Relaxed surfaces of CuAlSe2 (P-4m2)

Miller indices refer to the conventional cell with roughly a = 3.9 Å, c = 5.6 Å. A slab's termination, or an adsorbate's site, needn't be the most stable one. Unless it was free, the lattice is the bulk crystal's, which may come from another functional.

A (001) slab (6 Al, 6 Cu and 12 Se atoms), relaxed in r2SCAN:
24
Lattice="5.5323 0 0 0 5.5323 0 0 0 31.0531" pbc="T T F"
Cu 0 0 8.251
Se 1.566 1.566 8.424
Se 3.966 3.966 8.424
Al 2.766 0 9.868
Al 0 2.766 9.868
Se 4.168 1.364 11.308
Se 1.364 4.168 11.308
Cu 0 0 12.743
Cu 2.766 2.766 12.671
Se 1.394 1.394 14.109
Se 4.138 4.138 14.109
Al 2.766 0 15.527
Al 0 2.766 15.527
Se 4.16 1.372 16.944
Se 1.372 4.16 16.944
Cu 2.766 2.766 18.31
Cu 0 0 18.382
Se 1.402 1.402 19.745
Se 4.13 4.13 19.745
Al 2.766 0 21.186
Al 0 2.766 21.186
Se 4.332 1.2 22.629
Se 1.2 4.332 22.629
Cu 2.766 2.766 22.802

A (001) slab (3 Al, 3 Cu and 6 Se atoms), relaxed in r2SCAN with the first 6 atoms held:
12
Lattice="3.912 0 0 0 3.912 0 0 0 29.6515" pbc="T T F"
Se 1.956 0 11.306
Cu 0 0 12.708
Se 0 1.956 14.109
Al 1.956 1.956 15.527
Se 1.956 0 16.944
Cu 0 0 18.345
Cu 0 0 7.283
Se 0 1.956 8.426
Al 1.956 1.956 9.924
Se 0 1.956 19.699
Al 1.956 1.956 21.206
Se 1.956 0 22.559

A (112) slab (7 Al, 7 Cu and 14 Se atoms), relaxed in r2SCAN:
28
Lattice="5.5323 0 0 0 7.8988 0 0 0 25.9971" pbc="T T F"
Se 1.476 4.045 6.697
Se 1.31 0.137 7.068
Cu 2.35 5.98 7.658
Al 2.304 2.186 7.772
Cu 0.404 3.993 8.81
Al 0.003 0.018 9.048
Se 4.303 2.117 9.07
Se 4.234 5.906 9.078
Cu 2.789 2.104 10.926
Se 1.425 0.115 11.025
Se 1.412 4.081 11.028
Al 2.829 6.039 11.035
Cu 0.048 0.149 12.999
Se 4.169 2.108 12.954
Al 0.002 4.098 12.999
Se 4.169 6.088 13.043
Se 1.425 0.183 14.972
Al 2.829 2.158 14.962
Se 1.412 4.115 14.969
Cu 2.789 6.093 15.071
Al 0.003 0.28 16.949
Se 4.234 2.291 16.919
Se 4.303 6.079 16.927
Cu 0.404 4.203 17.187
Al 2.304 6.011 18.225
Cu 2.35 2.217 18.339
Se 1.31 0.161 18.93
Se 1.476 4.152 19.3
